Relaxed structures: Fm-3m Fe3Si(111) on C2/c Lu2SiO5(10-1)

6 cells of Fe3Si(111) on 1 of Lu2SiO5(10-1), with [1-21] along [010]; the film is strained by +3.0% and −4.4% in the plane and +0.8% along its normal. The learned potential PET-MAD placed the film on the substrate, for up to three pairs of terminations. DFT then relaxed up to 6 Å on each side of the interface, with the rest of the substrate held and the rest of the film rigid, and the same atoms of each slab alone.

The slab of C2/c Lu2SiO5(10-1) alone (32 Lu, 80 O and 16 Si atoms), relaxed in r2SCAN+rVV10:
128
Lattice="6.5639 0 0 0 12.253 0 0 0 33.6" pbc="T T F"
O 2.829 3.029 7.075
O 0.461 9.154 7.064
O 1.713 0.48 7.223
O 1.578 6.607 7.224
Lu 1.611 4.588 7.801
Lu 1.675 10.714 7.802
Si 2.514 1.693 7.922
Si 0.772 7.82 7.915
O 6.145 4.114 8.023
O 3.705 10.239 8.025
O 3.861 1.162 8.724
O 5.988 7.288 8.715
Lu 5.845 2.132 8.78
Lu 4.001 8.257 8.78
O 1.479 2.293 9.093
O 1.802 8.423 9.092
O 3.683 6.1 9.453
O 6.165 12.227 9.451
Lu 5.706 5.306 9.777
Lu 4.143 11.431 9.78
O 1.338 5.066 9.963
O 1.948 11.191 9.965
O 5.825 3.161 10.599
O 4.019 9.286 10.6
Si 2.68 5.697 10.664
Si 0.605 11.823 10.662
Lu 1.616 2.904 11.172
Lu 1.667 9.032 11.17
O 3.259 4.393 11.423
O 0.022 10.518 11.42
O 0.929 0.799 11.632
O 2.354 6.926 11.632
O 5.606 5.614 12.061
O 4.241 11.74 12.062
O 3.314 1.993 12.341
O 6.532 8.121 12.342
Lu 4.964 3.484 12.551
Lu 4.882 9.611 12.551
O 0.643 3.15 13.042
O 2.638 9.276 13.042
Si 3.89 0.679 13.095
Si 5.956 6.806 13.095
Lu 0.818 1.051 13.801
Lu 2.464 7.177 13.801
O 5.199 1.282 13.882
O 4.647 7.409 13.882
O 2.813 0.205 14.213
O 0.469 6.331 14.213
O 2.813 5.099 14.44
O 0.469 11.226 14.44
O 5.199 4.022 14.771
O 4.647 10.148 14.771
Lu 0.818 4.253 14.852
Lu 2.464 10.38 14.852
O 0.643 2.154 15.611
Si 3.89 4.625 15.558
O 2.638 8.281 15.611
Si 5.956 10.751 15.558
Lu 4.964 1.82 16.103
Lu 4.882 7.946 16.103
O 3.32 3.302 16.311
O 6.526 9.429 16.311
O 4.265 5.84 16.551
O 5.581 11.967 16.551
O 0.983 4.529 17.034
O 2.299 10.656 17.034
O 3.244 0.941 17.275
O 0.038 7.067 17.275
Lu 1.6 2.423 17.483
Lu 1.682 8.55 17.483
O 5.92 2.089 17.974
Si 0.608 5.745 18.027
O 3.926 8.215 17.974
Si 2.674 11.871 18.027
Lu 4.1 6.117 18.733
Lu 5.746 12.243 18.733
O 1.365 0.222 18.814
O 1.917 6.348 18.814
O 6.095 5.27 19.145
O 3.751 11.397 19.145
O 3.751 4.038 19.372
O 6.095 10.165 19.372
O 1.365 2.961 19.703
O 1.917 9.087 19.703
Lu 5.746 3.192 19.785
Lu 4.1 9.319 19.785
O 5.92 1.093 20.543
Si 2.674 3.564 20.491
O 3.926 7.22 20.543
Si 0.608 9.69 20.491
Lu 1.597 0.747 21.035
Lu 1.686 6.873 21.035
O 3.239 2.241 21.251
O 0.044 8.368 21.252
O 2.324 4.766 21.518
O 0.959 10.893 21.518
O 5.614 3.449 21.938
O 4.233 9.576 21.938
O 6.543 5.989 22.165
O 3.302 12.116 22.168
Lu 4.952 1.341 22.391
Lu 4.895 7.468 22.39
O 0.718 1.063 22.94
Si 5.963 4.674 22.914
O 2.564 7.189 22.94
Si 3.885 10.8 22.915
O 4.625 5.316 23.624
O 5.224 11.443 23.624
Lu 2.434 5.063 23.756
Lu 0.851 11.19 23.755
O 0.433 4.242 24.09
O 2.851 10.367 24.091
O 5.15 1.958 24.469
O 4.697 8.085 24.469
Lu 0.768 2.094 24.724
O 2.741 3.07 24.718
Lu 2.515 8.22 24.724
O 0.544 9.197 24.715
O 0.462 0.138 25.49
O 2.824 6.264 25.49
Si 4.063 2.575 25.582
Si 5.786 8.703 25.58
Lu 4.839 5.837 25.76
Lu 5.011 11.963 25.76
O 4.779 3.827 26.294
O 5.071 9.954 26.295
O 3.731 1.245 26.433
O 6.121 7.372 26.429

The strained slab of Fm-3m Fe3Si(111) alone (72 Fe and 24 Si atoms), relaxed in r2SCAN+rVV10:
96
Lattice="6.5639 0 0 0 12.253 0 0 0 25.6" pbc="T T F"
Fe 2.925 1.568 6.667
Fe 6.207 3.61 6.667
Fe 2.925 5.652 6.667
Fe 6.207 7.694 6.667
Fe 2.925 9.737 6.667
Fe 6.207 11.779 6.667
Fe 5.193 1.568 7.575
Fe 1.911 3.611 7.575
Fe 5.193 5.653 7.575
Fe 1.911 7.695 7.575
Fe 5.193 9.737 7.575
Fe 1.911 11.779 7.575
Fe 0.887 1.568 8.176
Fe 4.169 3.61 8.176
Fe 0.887 5.653 8.176
Fe 4.169 7.695 8.176
Fe 0.887 9.737 8.176
Fe 4.169 11.779 8.176
Si 3.103 1.568 9.147
Si 6.385 3.61 9.147
Si 3.103 5.653 9.147
Si 6.385 7.695 9.147
Si 3.103 9.737 9.147
Si 6.385 11.779 9.147
Fe 5.33 1.568 9.951
Fe 2.048 3.61 9.951
Fe 5.33 5.652 9.951
Fe 2.048 7.695 9.951
Fe 5.33 9.737 9.951
Fe 2.048 11.779 9.951
Fe 1.012 1.568 10.748
Fe 4.294 3.611 10.748
Fe 1.012 5.653 10.748
Fe 4.294 7.695 10.748
Fe 1.012 9.737 10.748
Fe 4.294 11.779 10.748
Fe 3.256 1.568 11.58
Fe 6.538 3.61 11.58
Fe 3.256 5.653 11.58
Fe 6.538 7.695 11.58
Fe 3.256 9.737 11.58
Fe 6.538 11.779 11.58
Si 5.506 1.568 12.392
Si 2.224 3.611 12.392
Si 5.506 5.653 12.392
Si 2.224 7.695 12.392
Si 5.506 9.737 12.392
Si 2.224 11.779 12.392
Fe 1.13 1.568 13.208
Fe 4.412 3.611 13.208
Fe 1.13 5.653 13.208
Fe 4.412 7.695 13.208
Fe 1.13 9.737 13.208
Fe 4.412 11.779 13.208
Fe 3.318 1.568 14.024
Fe 0.036 3.611 14.024
Fe 3.318 5.653 14.024
Fe 0.036 7.695 14.024
Fe 3.318 9.737 14.024
Fe 0.036 11.779 14.024
Fe 5.506 1.568 14.84
Fe 2.224 3.611 14.84
Fe 5.506 5.653 14.84
Fe 2.224 7.695 14.84
Fe 5.506 9.737 14.84
Fe 2.224 11.779 14.84
Si 1.13 1.568 15.656
Si 4.412 3.611 15.656
Si 1.13 5.653 15.656
Si 4.412 7.695 15.656
Si 1.13 9.737 15.656
Si 4.412 11.779 15.656
Fe 3.318 1.568 16.472
Fe 0.036 3.611 16.472
Fe 3.318 5.653 16.472
Fe 0.036 7.695 16.472
Fe 3.318 9.737 16.472
Fe 0.036 11.779 16.472
Fe 5.506 1.568 17.288
Fe 2.224 3.611 17.288
Fe 5.506 5.653 17.288
Fe 2.224 7.695 17.288
Fe 5.506 9.737 17.288
Fe 2.224 11.779 17.288
Fe 1.13 1.568 18.104
Fe 4.412 3.611 18.104
Fe 1.13 5.653 18.104
Fe 4.412 7.695 18.104
Fe 1.13 9.737 18.104
Fe 4.412 11.779 18.104
Si 3.318 1.568 18.92
Si 0.036 3.611 18.92
Si 3.318 5.653 18.92
Si 0.036 7.695 18.92
Si 3.318 9.737 18.92
Si 0.036 11.779 18.92

The strained slab of Fm-3m Fe3Si(111) alone (72 Fe and 24 Si atoms), relaxed in r2SCAN+rVV10:
96
Lattice="6.5639 0 0 0 12.253 0 0 0 25.6" pbc="T T F"
Fe 3.059 1.579 6.776
Fe 6.341 3.621 6.776
Fe 3.059 5.663 6.776
Fe 6.341 7.706 6.776
Fe 3.059 9.748 6.776
Fe 6.341 11.79 6.776
Fe 5.305 1.579 7.576
Fe 2.023 3.621 7.576
Fe 5.305 5.663 7.576
Fe 2.023 7.705 7.576
Fe 5.305 9.748 7.576
Fe 2.023 11.79 7.576
Si 0.953 1.579 8.289
Si 4.235 3.621 8.289
Si 0.953 5.663 8.289
Si 4.235 7.705 8.289
Si 0.953 9.748 8.289
Si 4.235 11.79 8.289
Fe 3.161 1.579 9.1
Fe 6.443 3.621 9.1
Fe 3.161 5.663 9.1
Fe 6.443 7.705 9.1
Fe 3.161 9.747 9.1
Fe 6.443 11.789 9.1
Fe 5.394 1.578 9.975
Fe 2.112 3.62 9.975
Fe 5.394 5.663 9.975
Fe 2.112 7.705 9.975
Fe 5.394 9.747 9.975
Fe 2.112 11.789 9.975
Fe 1.059 1.578 10.76
Fe 4.341 3.62 10.76
Fe 1.059 5.662 10.76
Fe 4.341 7.705 10.76
Fe 1.059 9.747 10.76
Fe 4.341 11.789 10.76
Si 3.268 1.578 11.543
Si 6.55 3.62 11.543
Si 3.268 5.662 11.543
Si 6.55 7.704 11.543
Si 3.268 9.746 11.543
Si 6.55 11.789 11.543
Fe 5.479 1.577 12.392
Fe 2.197 3.619 12.392
Fe 5.479 5.662 12.392
Fe 2.197 7.704 12.392
Fe 5.479 9.746 12.392
Fe 2.197 11.788 12.392
Fe 1.103 1.577 13.208
Fe 4.385 3.619 13.208
Fe 1.103 5.662 13.208
Fe 4.385 7.704 13.208
Fe 1.103 9.746 13.208
Fe 4.385 11.788 13.208
Fe 3.291 1.577 14.024
Fe 0.009 3.619 14.024
Fe 3.291 5.662 14.024
Fe 0.009 7.704 14.024
Fe 3.291 9.746 14.024
Fe 0.009 11.788 14.024
Si 5.479 1.577 14.84
Si 2.197 3.619 14.84
Si 5.479 5.662 14.84
Si 2.197 7.704 14.84
Si 5.479 9.746 14.84
Si 2.197 11.788 14.84
Fe 1.103 1.577 15.656
Fe 4.385 3.619 15.656
Fe 1.103 5.662 15.656
Fe 4.385 7.704 15.656
Fe 1.103 9.746 15.656
Fe 4.385 11.788 15.656
Fe 3.291 1.577 16.472
Fe 0.009 3.619 16.472
Fe 3.291 5.662 16.472
Fe 0.009 7.704 16.472
Fe 3.291 9.746 16.472
Fe 0.009 11.788 16.472
Fe 5.479 1.577 17.288
Fe 2.197 3.619 17.288
Fe 5.479 5.662 17.288
Fe 2.197 7.704 17.288
Fe 5.479 9.746 17.288
Fe 2.197 11.788 17.288
Si 1.103 1.577 18.104
Si 4.385 3.619 18.104
Si 1.103 5.662 18.104
Si 4.385 7.704 18.104
Si 1.103 9.746 18.104
Si 4.385 11.788 18.104
Fe 3.291 1.577 18.92
Fe 0.009 3.619 18.92
Fe 3.291 5.662 18.92
Fe 0.009 7.704 18.92
Fe 3.291 9.746 18.92
Fe 0.009 11.788 18.92

The strained slab of Fm-3m Fe3Si(111) alone (72 Fe and 24 Si atoms), relaxed in r2SCAN+rVV10:
96
Lattice="6.5639 0 0 0 12.253 0 0 0 25.6" pbc="T T F"
Si 6.266 1.996 6.872
Si 2.985 4.038 6.872
Si 6.266 6.08 6.872
Si 2.985 8.123 6.872
Si 6.266 10.165 6.872
Si 2.985 12.207 6.872
Fe 1.939 1.996 7.385
Fe 5.221 4.038 7.385
Fe 1.939 6.08 7.385
Fe 5.221 8.123 7.385
Fe 1.939 10.165 7.385
Fe 5.221 12.207 7.385
Fe 4.156 1.996 8.241
Fe 0.874 4.038 8.241
Fe 4.156 6.08 8.241
Fe 0.874 8.123 8.241
Fe 4.156 10.165 8.241
Fe 0.874 12.207 8.241
Fe 6.389 1.996 9.194
Fe 3.107 4.038 9.194
Fe 6.389 6.08 9.194
Fe 3.107 8.123 9.194
Fe 6.389 10.165 9.194
Fe 3.107 12.207 9.194
Si 2.051 1.996 9.911
Si 5.333 4.038 9.911
Si 2.051 6.08 9.911
Si 5.333 8.123 9.911
Si 2.051 10.165 9.911
Si 5.333 12.207 9.911
Fe 4.26 1.996 10.747
Fe 0.979 4.038 10.747
Fe 4.26 6.08 10.747
Fe 0.979 8.123 10.747
Fe 4.26 10.165 10.747
Fe 0.979 12.207 10.747
Fe 6.504 1.996 11.6
Fe 3.222 4.038 11.6
Fe 6.504 6.08 11.6
Fe 3.222 8.123 11.6
Fe 6.504 10.165 11.6
Fe 3.222 12.207 11.6
Fe 2.186 1.996 12.392
Fe 5.468 4.038 12.392
Fe 2.186 6.08 12.392
Fe 5.468 8.123 12.392
Fe 2.186 10.165 12.392
Fe 5.468 12.207 12.392
Si 4.374 1.996 13.208
Si 1.092 4.038 13.208
Si 4.374 6.08 13.208
Si 1.092 8.123 13.208
Si 4.374 10.165 13.208
Si 1.092 12.207 13.208
Fe 6.562 1.996 14.024
Fe 3.28 4.038 14.024
Fe 6.562 6.08 14.024
Fe 3.28 8.123 14.024
Fe 6.562 10.165 14.024
Fe 3.28 12.207 14.024
Fe 2.186 1.996 14.84
Fe 5.468 4.038 14.84
Fe 2.186 6.08 14.84
Fe 5.468 8.123 14.84
Fe 2.186 10.165 14.84
Fe 5.468 12.207 14.84
Fe 4.374 1.996 15.656
Fe 1.092 4.038 15.656
Fe 4.374 6.08 15.656
Fe 1.092 8.123 15.656
Fe 4.374 10.165 15.656
Fe 1.092 12.207 15.656
Si 6.562 1.996 16.472
Si 3.28 4.038 16.472
Si 6.562 6.08 16.472
Si 3.28 8.123 16.472
Si 6.562 10.165 16.472
Si 3.28 12.207 16.472
Fe 2.186 1.996 17.288
Fe 5.468 4.038 17.288
Fe 2.186 6.08 17.288
Fe 5.468 8.123 17.288
Fe 2.186 10.165 17.288
Fe 5.468 12.207 17.288
Fe 4.374 1.996 18.104
Fe 1.092 4.038 18.104
Fe 4.374 6.08 18.104
Fe 1.092 8.123 18.104
Fe 4.374 10.165 18.104
Fe 1.092 12.207 18.104
Fe 6.562 1.996 18.92
Fe 3.28 4.038 18.92
Fe 6.562 6.08 18.92
Fe 3.28 8.123 18.92
Fe 6.562 10.165 18.92
Fe 3.28 12.207 18.92
